Relaxed structures from a DFT study of gaseous SnFI3; name: fluorotriiodotin

They can include metastable forms and fragments. An ion may have rearranged or come apart. Learned potentials proposed many of the starting structures.

The neutral form of SnFI3 (1 F, 3 I and 1 Sn atoms, singlet), relaxed in ωB97X-D3(BJ):
5
pbc="F F F"
Sn 0.013 -0.052 0.003
F 0.466 -1.904 0.108
I 0.162 0.588 -2.516
I 1.763 1.21 1.459
I -2.404 0.157 0.946

The cation of SnFI3 (1 F, 3 I and 1 Sn atoms, charge +1, doublet), relaxed in ωB97X-D3(BJ):
5
pbc="F F F"
Sn -0.221 -0.249 0.124
F 0.42 -2.017 0.172
I 0.649 0.865 -2.129
I 1.766 1.348 0.882
I -2.613 0.053 0.951

The anion of SnFI3 (1 F, 3 I and 1 Sn atoms, charge -1, doublet), relaxed in ωB97X-D3(BJ):
5
pbc="F F F"
Sn -0.059 0.2 -0.032
F 0.414 -1.686 0.155
I 0.239 0.301 -2.822
I 2.007 1.198 1.567
I -2.601 -0.014 1.131
